Relaxed crystal structures

InAlO3 (Pnma), relaxed in HSE06:
{"group": "Pbnm", "cell": {"a": 5.042, "b": 5.229, "c": 7.387}, "sites": [["In", "4c", 0.9812, 0.0558, 0.25], ["Al", "4b", 0, 0.5, 0], ["O", "4c", 0.1126, 0.4545, 0.25], ["O", "8d", 0.6975, 0.2993, 0.0595]]}

In5GaAl6O18 (P-31m), relaxed in HSE06:
{"group": "P-31m", "cell": {"a": 5.57, "c": 11.801}, "sites": [["Ga", "1a", 0, 0, 0], ["In", "2c", "1/3", "2/3", 0], ["In", "1b", 0, 0, 0.5], ["In", "2d", "1/3", "2/3", 0.5], ["Al", "6k", 0.33, 0, 0.247], ["O", "2e", 0, 0, 0.2532], ["O", "4h", "1/3", "2/3", 0.2439], ["O", "6k", 0.3119, 0, 0.0875], ["O", "6k", 0.3354, 0, 0.4069]]}

In5Al7O18 (P-31m), relaxed in HSE06:
{"group": "P-31m", "cell": {"a": 5.552, "c": 11.763}, "sites": [["Al", "1a", 0, 0, 0], ["In", "2c", "1/3", "2/3", 0], ["In", "1b", 0, 0, 0.5], ["In", "2d", "1/3", "2/3", 0.5], ["Al", "6k", 0.3291, 0, 0.2454], ["O", "2e", 0, 0, 0.2542], ["O", "4h", "1/3", "2/3", 0.2412], ["O", "6k", 0.3026, 0, 0.0858], ["O", "6k", 0.3363, 0, 0.4061]]}

ScIn5Al6O18 (Pmc21), relaxed in HSE06:
{"group": "Pmc2_1", "cell": {"a": 22.071, "b": 5.025, "c": 5.224}, "sites": [["Sc", "2a", 0, 0.7294, 0.0661], ["In", "4c", 0.1648, 0.7668, 0.9431], ["In", "4c", 0.3322, 0.7303, 0.0563], ["In", "2b", 0.5, 0.7697, 0.944], ["Al", "4c", 0.0808, 0.7504, 0.5], ["Al", "4c", 0.2485, 0.7511, 0.5], ["Al", "4c", 0.4161, 0.75, 0.5001], ["O", "2a", 0, 0.8718, 0.4528], ["O", "4c", 0.1647, 0.6403, 0.5456], ["O", "4c", 0.3323, 0.8629, 0.4548], ["O", "2b", 0.5, 0.637, 0.5454], ["O", "4c", 0.0607, 0.4475, 0.299], ["O", "4c", 0.2683, 0.4474, 0.2994], ["O", "4c", 0.3961, 0.4478, 0.299], ["O", "4c", 0.0998, 0.0606, 0.6905], ["O", "4c", 0.2285, 0.0531, 0.7008], ["O", "4c", 0.4362, 0.0522, 0.7013]]}

ScIn5Al6O18 (Pmc21), relaxed in r2SCAN:
{"group": "Pmc2_1", "cell": {"a": 22.07, "b": 5.036, "c": 5.238}, "sites": [["Sc", "2a", 0, 0.7301, 0.0664], ["In", "4c", 0.1648, 0.7665, 0.9427], ["In", "4c", 0.3322, 0.7308, 0.0565], ["In", "2b", 0.5, 0.7692, 0.9436], ["Al", "4c", 0.0808, 0.7503, 0.5002], ["Al", "4c", 0.2485, 0.751, 0.4999], ["Al", "4c", 0.4161, 0.75, 0.5], ["O", "2a", 0, 0.8709, 0.4541], ["O", "4c", 0.1647, 0.6414, 0.5443], ["O", "4c", 0.3323, 0.8615, 0.4559], ["O", "2b", 0.5, 0.6384, 0.5442], ["O", "4c", 0.0609, 0.4471, 0.2995], ["O", "4c", 0.2681, 0.4471, 0.2994], ["O", "4c", 0.3963, 0.4475, 0.299], ["O", "4c", 0.0996, 0.0604, 0.6911], ["O", "4c", 0.2287, 0.0533, 0.7006], ["O", "4c", 0.4359, 0.0525, 0.7011]]}

SmIn5Al6O18 (Pmc21), relaxed in HSE06:
{"group": "Pmc2_1", "cell": {"a": 22.22, "b": 5.078, "c": 5.246}, "sites": [["Sm", "2a", 0, 0.7343, 0.0477], ["In", "4c", 0.1683, 0.7659, 0.9464], ["In", "4c", 0.3346, 0.7316, 0.0553], ["In", "2b", 0.5, 0.7669, 0.9439], ["Al", "4c", 0.0874, 0.7433, 0.5017], ["Al", "4c", 0.252, 0.7505, 0.4998], ["Al", "4c", 0.4173, 0.7504, 0.4994], ["O", "2a", 0, 0.8235, 0.4892], ["O", "4c", 0.1703, 0.6402, 0.5449], ["O", "4c", 0.3344, 0.8634, 0.4534], ["O", "2b", 0.5, 0.6382, 0.5454], ["O", "4c", 0.071, 0.4581, 0.2914], ["O", "4c", 0.2718, 0.4473, 0.2989], ["O", "4c", 0.3979, 0.4472, 0.2995], ["O", "4c", 0.1031, 0.0486, 0.7015], ["O", "4c", 0.2315, 0.0538, 0.6992], ["O", "4c", 0.4368, 0.0532, 0.699]]}

In5Al7O18 (Cm), relaxed in HSE06:
{"group": "Cm", "cell": {"a": 12.677, "b": 9.372, "c": 5.848, "beta": 101.8}, "sites": [["Al", "2a", 0.082, 0, 0.795], ["Al", "4b", 0.0724, 0.3352, 0.7891], ["Al", "2a", 0.8976, 0, 0.2099], ["Al", "4b", 0.897, 0.3397, 0.2072], ["Al", "2a", 0.3373, 0, 0.6901], ["In", "4b", 0.3361, 0.3287, 0.6946], ["In", "2a", 0.6428, 0, 0.3084], ["In", "4b", 0.6407, 0.3334, 0.3201], ["O", "2a", 0.1414, 0, 0.0898], ["O", "4b", 0.1443, 0.3311, 0.0777], ["O", "2a", 0.8309, 0, 0.9193], ["O", "4b", 0.838, 0.3522, 0.9062], ["O", "2a", 0.1706, 0, 0.5937], ["O", "4b", 0.157, 0.3344, 0.5786], ["O", "2a", 0.8188, 0, 0.4286], ["O", "4b", 0.8222, 0.3479, 0.439], ["O", "2a", 0.4724, 0, 0.2552], ["O", "4b", 0.4641, 0.3302, 0.2473], ["O", "2a", 0.4967, 0, 0.7435], ["O", "4b", 0.5091, 0.3357, 0.7445]]}

In5Al7O18 (P2221), relaxed in HSE06:
{"group": "P222_1", "cell": {"a": 9.636, "b": 5.548, "c": 11.747}, "sites": [["Al", "2a", 0.3339, 0, 0], ["In", "2a", 0.0059, 0, 0], ["In", "2a", 0.6607, 0, 0], ["In", "2b", 0.1727, 0.5, 0], ["In", "2b", 0.4941, 0.5, 0], ["In", "2b", 0.8331, 0.5, 0], ["Al", "2c", 0, 0.3335, 0.25], ["Al", "4e", 0.3344, 0.3293, 0.2495], ["Al", "2d", 0.5, 0.8368, 0.25], ["Al", "4e", 0.1698, 0.8348, 0.2495], ["O", "2c", 0, -0.0037, 0.25], ["O", "4e", 0.3354, -0.0016, 0.2604], ["O", "2d", 0.5, 0.5032, 0.25], ["O", "4e", 0.1687, 0.5003, 0.2478], ["O", "4e", 0.0026, 0.3361, 0.0915], ["O", "4e", 0.3332, 0.3008, 0.0893], ["O", "4e", 0.6638, 0.3378, 0.0906], ["O", "4e", 0.1845, 0.848, 0.0886], ["O", "4e", 0.4806, 0.8456, 0.0877], ["O", "4e", 0.8351, 0.8343, 0.0903]]}
